Relaxed structures from a DFT study of S on As's site at the As core of the perfect 60° dislocation in GaAs (F-43m)

They can include metastable forms and reference structures, such as a clean host or a free molecule. Learned potentials proposed many of the starting structures, and made any amorphous part.

The defect in the dipole's cell (As287Ga288S, charge -1), relaxed in r2SCAN:
576
Lattice="18.9511 -19.7375 -0.8986 22.6495 19.7375 0.508 0 0 16.0337" pbc="T T T"
As 24.833 -0.432 -0.221
As 23.023 -3.709 0.024
Ga 18.345 -2.88 0.019
Ga 25.327 -2.871 0.022
Ga 23.184 -6.174 0.148
As 16.112 -3.76 0.102
As 20.643 -16.867 0.201
Ga 23.03 -16.035 0.191
As 23.19 -13.565 0.229
Ga 25.556 -12.774 0.245
As 25.607 -10.28 0.231
Ga 20.931 -9.456 0.223
As 20.879 -6.994 0.17
As 27.958 -6.927 0.211
Ga 16.274 -6.196 0.23
As 30.336 -3.439 0.191
Ga 16.124 -16.035 0.261
As 16.276 -13.58 0.322
Ga 18.583 -12.743 0.26
As 18.626 -10.287 0.267
Ga 27.953 -9.449 0.272
Ga 30.298 -5.998 0.274
Ga 14.071 -9.471 0.384
As 14.014 -7.05 0.393
As 11.785 -10.276 0.508
Ga 11.706 -2.998 0.481
Ga 32.871 -2.739 0.492
Ga 9.485 -6.271 0.614
As 7.179 -7.01 0.712
As 9.472 -3.875 0.696
S 11.554 -0.764 0.698
As 40.408 -0.439 0.657
As 33.496 -0.317 0.735
Ga 35.906 0.448 0.688
Ga 5.174 -2.851 0.847
As 36.459 2.871 0.833
Ga 8.237 0.276 0.902
As 5.758 -0.45 1.031
Ga 1.181 0.436 1.039
Ga 32.139 3.978 1.005
Ga 34.445 7.056 0.957
As 8.826 2.725 1.118
As 29.902 3.119 1.142
As 32.132 6.367 1.056
As 11.313 5.993 1.25
Ga 27.567 7.094 1.237
Ga 29.826 10.317 1.158
Ga 11.34 3.44 1.267
Ga 13.646 6.907 1.33
As 13.654 9.433 1.277
As 27.533 9.515 1.251
Ga 15.996 10.263 1.349
Ga 22.973 10.286 1.347
Ga 25.331 13.594 1.33
Ga 25.45 3.751 1.412
As 18.41 6.157 1.411
As 25.32 6.198 1.351
Ga 20.714 6.988 1.403
As 20.669 9.447 1.374
As 23.025 12.74 1.374
As 16.057 12.754 1.353
Ga 18.416 13.553 1.394
As 25.502 16.042 1.408
As 16.281 2.826 1.479
As 23.218 2.864 1.507
Ga 18.568 3.695 1.498
As 18.61 16.018 1.454
Ga 20.985 16.861 1.459
As 14.653 -0.531 1.663
Ga 23.632 0.424 1.741
As 21.38 -0.438 1.769
As 28.278 -0.356 1.774
Ga 16.833 0.399 1.761
As 19.533 -3.719 2.042
Ga 21.805 -2.88 2.001
As 26.608 -3.658 2.07
Ga 14.978 -2.938 2.111
Ga 28.95 -2.772 2.124
Ga 30.267 0.913 2.063
Ga 19.538 -16.026 2.212
Ga 22.043 -12.739 2.234
As 22.095 -10.272 2.229
Ga 24.425 -9.457 2.225
As 17.427 -7.014 2.235
As 24.392 -6.98 2.167
Ga 19.705 -6.173 2.168
Ga 26.718 -6.14 2.191
As 17.198 -16.884 2.252
As 19.71 -13.566 2.257
Ga 15.183 -12.723 2.34
As 29.117 -10.326 2.296
Ga 17.487 -9.459 2.277
As 31.473 -6.893 2.309
As 15.201 -10.29 2.374
Ga 12.892 -6.278 2.433
As 12.798 -3.877 2.441
Ga 10.637 -9.49 2.529
Ga 33.849 -6.126 2.452
As 34.007 -3.639 2.503
As 10.614 -7.089 2.583
Ga 36.442 -2.863 2.564
Ga 6.08 -6.189 2.742
As 36.957 -0.431 2.682
Ga 39.341 0.42 2.67
As 6.17 -3.762 2.833
Ga 8.475 -3.057 2.774
Ga 32.566 0.737 2.782
Ga 35.462 3.798 2.857
As 35.539 6.22 2.938
As 9.079 -0.696 3.037
As 2.272 -0.42 3.024
Ga 4.672 0.419 3.022
As 33.171 3.092 2.977
As 5.211 2.854 3.088
Ga 7.662 3.605 3.111
Ga 30.999 7.131 3.083
As 30.967 9.532 3.139
Ga 28.762 3.916 3.164
As 7.76 6.103 3.154
As 28.72 6.323 3.224
Ga 10.138 6.878 3.233
As 12.668 2.686 3.299
As 24.116 9.463 3.343
Ga 12.485 10.31 3.26
Ga 26.397 10.318 3.272
As 26.43 12.751 3.318
Ga 13.134 0.197 3.394
As 26.602 2.919 3.422
Ga 14.99 3.615 3.428
As 14.878 6.107 3.358
As 21.887 6.166 3.413
Ga 17.202 6.959 3.401
Ga 24.165 7.015 3.359
As 17.176 9.439 3.362
Ga 19.504 10.262 3.379
As 19.566 12.727 3.395
Ga 21.896 13.564 3.388
Ga 24.428 16.889 3.424
As 19.78 2.859 3.53
Ga 22.049 3.711 3.497
As 22.089 16.021 3.451
Ga 27.051 0.502 3.726
As 17.985 -0.447 3.805
As 24.835 -0.431 3.79
Ga 20.221 0.419 3.759
As 23.025 -3.709 4.034
Ga 18.367 -2.888 4.039
Ga 25.329 -2.87 4.033
As 16.132 -3.761 4.131
As 20.646 -16.864 4.205
Ga 23.032 -16.034 4.195
As 23.191 -13.564 4.236
As 25.607 -10.279 4.239
Ga 20.931 -9.454 4.231
As 20.88 -6.993 4.18
As 27.958 -6.925 4.219
Ga 16.282 -6.197 4.247
Ga 23.186 -6.173 4.156
As 30.334 -3.438 4.199
Ga 16.121 -16.032 4.268
As 16.275 -13.578 4.33
Ga 25.556 -12.774 4.252
Ga 18.581 -12.74 4.268
As 18.626 -10.285 4.276
Ga 27.953 -9.447 4.28
Ga 30.298 -5.997 4.282
Ga 14.076 -9.483 4.401
As 14.027 -7.066 4.419
Ga 11.656 -3.022 4.436
As 11.144 -0.648 4.407
As 11.784 -10.272 4.511
Ga 32.867 -2.739 4.5
Ga 9.478 -6.354 4.623
As 7.164 -7.039 4.723
As 9.47 -3.974 4.738
As 40.418 -0.438 4.66
As 33.489 -0.316 4.742
Ga 35.898 0.45 4.694
As 36.457 2.872 4.84
Ga 5.175 -2.855 4.863
As 5.716 -0.441 5.045
Ga 8.151 0.328 5.03
Ga 1.198 0.436 5.032
Ga 32.139 3.978 5.013
Ga 34.444 7.059 4.963
As 8.826 2.744 5.132
As 32.132 6.367 5.064
As 29.903 3.118 5.15
Ga 27.564 7.085 5.246
Ga 29.816 10.293 5.167
Ga 11.363 3.43 5.268
As 11.317 5.99 5.258
Ga 13.649 6.912 5.336
As 13.655 9.437 5.285
As 27.524 9.504 5.261
Ga 25.332 13.593 5.339
Ga 25.45 3.749 5.421
As 18.405 6.148 5.418
As 25.317 6.194 5.36
Ga 20.71 6.982 5.412
As 20.668 9.444 5.383
Ga 15.998 10.267 5.357
Ga 22.973 10.284 5.355
As 23.026 12.739 5.382
As 16.058 12.757 5.361
Ga 18.418 13.555 5.401
As 25.502 16.043 5.413
As 16.258 2.824 5.482
As 23.219 2.862 5.518
Ga 18.557 3.68 5.506
As 18.612 16.02 5.46
Ga 20.987 16.863 5.464
As 14.461 -0.554 5.574
Ga 16.684 0.375 5.717
As 21.405 -0.442 5.797
As 28.278 -0.356 5.785
Ga 23.649 0.425 5.762
Ga 21.814 -2.885 6.016
As 19.542 -3.723 6.063
As 26.61 -3.659 6.081
Ga 14.943 -2.926 6.107
Ga 28.952 -2.771 6.134
Ga 30.268 0.913 6.076
Ga 19.536 -16.023 6.215
Ga 22.041 -12.735 6.239
As 22.094 -10.269 6.236
Ga 24.425 -9.455 6.232
As 24.392 -6.978 6.176
Ga 19.71 -6.176 6.182
Ga 26.719 -6.141 6.201
As 17.196 -16.883 6.257
As 19.709 -13.564 6.264
As 29.117 -10.326 6.303
Ga 17.489 -9.462 6.289
As 17.432 -7.018 6.25
As 31.472 -6.893 6.317
Ga 15.184 -12.728 6.354
As 15.204 -10.296 6.39
Ga 12.874 -6.258 6.431
As 12.756 -3.847 6.426
Ga 10.641 -9.509 6.543
Ga 33.847 -6.126 6.461
As 34.004 -3.639 6.51
As 10.614 -7.113 6.602
Ga 36.438 -2.863 6.569
As 36.95 -0.431 6.684
Ga 39.33 0.423 6.664
Ga 6.076 -6.198 6.753
As 6.158 -3.769 6.848
Ga 8.465 -3.083 6.787
Ga 32.568 0.737 6.794
Ga 35.463 3.798 6.865
As 35.539 6.221 6.946
As 2.264 -0.416 7.033
Ga 4.654 0.429 7.05
As 33.172 3.092 6.986
As 9.055 -0.716 7.079
As 5.205 2.86 7.099
Ga 7.658 3.613 7.133
Ga 30.998 7.125 7.093
As 30.966 9.525 7.149
Ga 28.762 3.912 7.173
As 7.759 6.108 7.164
As 28.719 6.319 7.233
Ga 10.14 6.878 7.241
As 12.67 2.692 7.321
Ga 12.485 10.31 7.268
Ga 26.393 10.312 7.281
As 26.425 12.746 7.327
As 26.601 2.917 7.432
Ga 14.986 3.625 7.439
As 14.877 6.114 7.367
As 21.883 6.16 7.421
Ga 17.203 6.96 7.408
Ga 24.16 7.01 7.368
As 17.176 9.439 7.37
As 24.112 9.458 7.352
Ga 19.504 10.261 7.387
As 19.566 12.727 7.402
Ga 21.896 13.564 7.395
Ga 24.428 16.889 7.431
Ga 13.158 0.216 7.457
As 19.769 2.854 7.538
Ga 22.041 3.703 7.505
As 22.089 16.021 7.457
Ga 20.172 0.408 7.744
Ga 27.054 0.501 7.741
As 17.916 -0.451 7.763
As 24.839 -0.433 7.808
As 23.029 -3.712 8.048
Ga 18.343 -2.885 8.039
Ga 25.332 -2.872 8.045
As 16.107 -3.758 8.126
As 20.638 -16.864 8.209
Ga 23.022 -16.024 8.203
As 23.188 -13.557 8.242
As 25.607 -10.275 8.246
Ga 20.932 -9.457 8.243
As 20.882 -6.996 8.193
As 27.96 -6.928 8.229
Ga 23.187 -6.176 8.168
As 30.337 -3.439 8.209
Ga 16.123 -16.036 8.279
As 16.276 -13.581 8.343
Ga 25.554 -12.766 8.261
Ga 18.583 -12.744 8.279
As 18.627 -10.288 8.287
Ga 27.955 -9.451 8.292
Ga 16.272 -6.196 8.251
Ga 30.299 -5.999 8.292
Ga 14.07 -9.473 8.407
As 14.013 -7.052 8.419
Ga 11.641 -3.014 8.45
As 11.134 -0.638 8.418
As 11.785 -10.279 8.526
Ga 32.871 -2.739 8.51
Ga 9.473 -6.358 8.635
As 7.16 -7.044 8.734
As 40.391 -0.439 8.656
Ga 35.906 0.449 8.704
As 9.462 -3.979 8.755
As 33.495 -0.316 8.753
As 36.458 2.873 8.849
Ga 5.162 -2.856 8.879
Ga 1.153 0.442 9.023
Ga 32.14 3.977 9.023
Ga 34.446 7.053 8.974
As 5.695 -0.44 9.062
Ga 8.139 0.319 9.077
As 8.817 2.74 9.146
As 32.132 6.365 9.073
As 29.904 3.116 9.159
Ga 29.814 10.289 9.175
Ga 11.351 3.437 9.283
As 11.312 5.992 9.269
Ga 13.647 6.91 9.348
Ga 27.561 7.081 9.254
As 13.653 9.435 9.294
As 27.521 9.5 9.269
Ga 25.327 13.589 9.348
Ga 25.446 3.745 9.429
As 18.402 6.147 9.428
As 25.313 6.189 9.368
Ga 20.707 6.979 9.421
As 20.665 9.441 9.391
Ga 15.996 10.264 9.366
Ga 22.969 10.281 9.364
As 23.021 12.736 9.39
As 16.056 12.754 9.369
Ga 18.415 13.553 9.408
As 25.492 16.039 9.422
As 16.251 2.826 9.492
As 23.212 2.859 9.525
Ga 18.551 3.68 9.516
As 18.605 16.018 9.466
Ga 20.978 16.86 9.467
As 14.46 -0.547 9.594
Ga 16.685 0.379 9.715
As 21.367 -0.443 9.792
As 28.284 -0.358 9.794
Ga 23.622 0.421 9.763
Ga 21.801 -2.884 10.019
As 19.527 -3.72 10.063
As 26.612 -3.66 10.09
Ga 14.93 -2.932 10.11
Ga 28.954 -2.773 10.144
Ga 30.272 0.912 10.086
Ga 19.538 -16.029 10.227
As 22.096 -10.274 10.247
Ga 24.426 -9.458 10.243
As 24.394 -6.981 10.186
Ga 19.702 -6.174 10.188
Ga 26.721 -6.142 10.209
As 17.199 -16.887 10.268
As 19.712 -13.569 10.274
Ga 22.043 -12.74 10.253
As 29.118 -10.334 10.316
Ga 17.486 -9.46 10.297
As 17.423 -7.015 10.256
As 31.473 -6.896 10.327
Ga 15.182 -12.722 10.362
As 15.198 -10.287 10.398
Ga 12.868 -6.251 10.44
As 12.741 -3.84 10.44
Ga 33.848 -6.127 10.47
As 34.007 -3.64 10.52
Ga 10.639 -9.506 10.554
As 10.61 -7.11 10.615
Ga 36.442 -2.864 10.58
As 36.959 -0.432 10.697
Ga 39.343 0.418 10.684
Ga 6.069 -6.2 10.762
Ga 8.455 -3.085 10.804
Ga 32.572 0.737 10.803
As 6.148 -3.774 10.858
Ga 35.464 3.798 10.875
As 2.196 -0.419 11.018
Ga 4.551 0.449 11.011
As 33.173 3.093 10.996
As 35.539 6.221 10.958
As 8.97 -0.713 11.134
As 5.191 2.861 11.098
Ga 7.65 3.619 11.147
Ga 30.997 7.125 11.101
Ga 28.762 3.911 11.181
As 7.754 6.113 11.168
As 28.719 6.318 11.241
As 30.965 9.525 11.158
As 12.659 2.694 11.331
Ga 10.138 6.866 11.26
Ga 12.484 10.306 11.28
Ga 26.39 10.31 11.29
As 26.419 12.743 11.337
Ga 13.111 0.221 11.445
As 26.601 2.916 11.439
As 14.872 6.109 11.378
As 21.88 6.157 11.43
Ga 17.198 6.956 11.418
Ga 24.158 7.007 11.376
As 17.172 9.435 11.379
As 24.109 9.455 11.361
Ga 19.5 10.257 11.395
As 19.56 12.723 11.41
Ga 21.888 13.559 11.403
Ga 24.405 16.883 11.435
As 19.764 2.853 11.547
Ga 14.979 3.621 11.454
Ga 22.037 3.7 11.514
As 22.073 16.016 11.462
Ga 27.051 0.5 11.743
As 17.892 -0.451 11.778
As 24.834 -0.435 11.804
Ga 20.153 0.406 11.754
Ga 18.338 -2.884 12.044
Ga 25.327 -2.873 12.049
As 16.102 -3.755 12.13
As 23.023 -3.712 12.05
As 20.642 -16.867 12.224
Ga 23.027 -16.038 12.218
Ga 20.931 -9.456 12.249
As 20.879 -6.995 12.197
As 27.96 -6.927 12.237
Ga 23.185 -6.175 12.174
As 30.338 -3.439 12.218
Ga 16.124 -16.036 12.287
As 16.277 -13.581 12.348
As 23.191 -13.567 12.255
Ga 25.555 -12.772 12.272
Ga 18.583 -12.745 12.286
As 18.627 -10.289 12.293
As 25.607 -10.279 12.257
Ga 27.954 -9.449 12.299
Ga 16.266 -6.193 12.26
Ga 30.299 -5.999 12.301
Ga 14.066 -9.463 12.418
As 14.005 -7.04 12.433
As 11.088 -0.616 12.412
As 11.782 -10.274 12.538
Ga 11.607 -2.991 12.453
Ga 32.872 -2.74 12.519
Ga 9.47 -6.342 12.645
As 7.16 -7.042 12.742
As 40.41 -0.441 12.68
Ga 35.907 0.448 12.714
As 9.441 -3.967 12.782
As 33.497 -0.317 12.762
Ga 5.128 -2.869 12.882
As 36.46 2.871 12.858
As 5.524 -0.44 13.01
Ga 32.139 3.979 13.032
Ga 34.444 7.058 12.985
Ga 7.889 0.251 13.109
Ga 1.184 0.436 13.06
As 8.765 2.681 13.135
As 32.132 6.368 13.083
As 29.903 3.119 13.168
Ga 29.813 10.292 13.183
Ga 11.307 3.364 13.301
As 11.306 5.952 13.285
Ga 27.562 7.083 13.262
As 13.65 9.424 13.305
As 27.522 9.501 13.278
Ga 25.447 3.746 13.436
As 18.399 6.141 13.436
As 25.315 6.191 13.376
Ga 13.634 6.892 13.36
Ga 20.704 6.976 13.43
As 20.662 9.437 13.4
Ga 15.992 10.258 13.375
Ga 22.966 10.277 13.373
As 23.014 12.731 13.398
As 16.055 12.75 13.379
Ga 18.414 13.551 13.419
Ga 25.317 13.584 13.356
As 25.467 16.03 13.426
As 16.246 2.818 13.503
As 23.215 2.86 13.532
Ga 18.547 3.674 13.527
As 18.609 16.017 13.478
Ga 20.984 16.859 13.483
As 14.401 -0.553 13.638
Ga 16.644 0.367 13.735
As 21.382 -0.444 13.786
As 28.279 -0.356 13.8
Ga 23.632 0.422 13.763
Ga 21.801 -2.885 14.024
As 19.527 -3.719 14.068
As 26.609 -3.659 14.096
Ga 14.936 -2.929 14.118
Ga 30.269 0.912 14.091
Ga 19.539 -16.029 14.238
As 24.392 -6.98 14.193
Ga 19.703 -6.173 14.193
Ga 26.718 -6.141 14.217
Ga 28.951 -2.772 14.15
As 17.199 -16.886 14.277
As 19.712 -13.569 14.282
Ga 22.043 -12.741 14.26
As 22.096 -10.273 14.255
As 29.117 -10.33 14.32
Ga 17.487 -9.461 14.302
Ga 24.425 -9.457 14.251
As 17.426 -7.016 14.259
As 31.473 -6.895 14.335
Ga 15.183 -12.725 14.367
As 15.201 -10.292 14.4
As 12.738 -3.813 14.44
Ga 12.856 -6.231 14.454
Ga 33.848 -6.127 14.478
As 34.007 -3.64 14.529
Ga 10.638 -9.495 14.566
As 10.604 -7.097 14.627
Ga 36.442 -2.864 14.59
As 36.959 -0.432 14.706
Ga 39.342 0.419 14.694
Ga 6.072 -6.183 14.765
Ga 8.428 -2.915 14.78
Ga 32.569 0.736 14.81
As 6.161 -3.762 14.852
As 9.146 -0.627 14.911
Ga 35.464 3.796 14.883
As 33.172 3.092 15.003
As 35.54 6.219 14.965
As 2.245 -0.42 15.064
Ga 4.631 0.423 15.092
As 5.204 2.852 15.117
Ga 7.665 3.605 15.138
Ga 30.998 7.13 15.111
Ga 28.761 3.915 15.189
As 7.756 6.103 15.181
As 28.719 6.322 15.249
As 30.966 9.531 15.167
Ga 10.135 6.873 15.255
Ga 12.484 10.307 15.285
Ga 26.393 10.316 15.298
As 26.424 12.747 15.342
As 12.646 2.613 15.371
As 26.601 2.918 15.447
As 14.866 6.086 15.387
As 21.884 6.161 15.438
Ga 17.193 6.946 15.426
Ga 24.161 7.011 15.384
As 17.17 9.428 15.387
As 24.112 9.458 15.369
Ga 19.499 10.255 15.404
As 19.562 12.723 15.42
Ga 21.891 13.56 15.414
Ga 14.964 3.587 15.468
Ga 22.043 3.705 15.52
As 22.083 16.018 15.478
Ga 24.419 16.885 15.456
As 19.774 2.855 15.553
Ga 13.285 0.164 15.679
Ga 20.182 0.408 15.746
As 17.931 -0.445 15.773
Ga 27.049 0.502 15.751
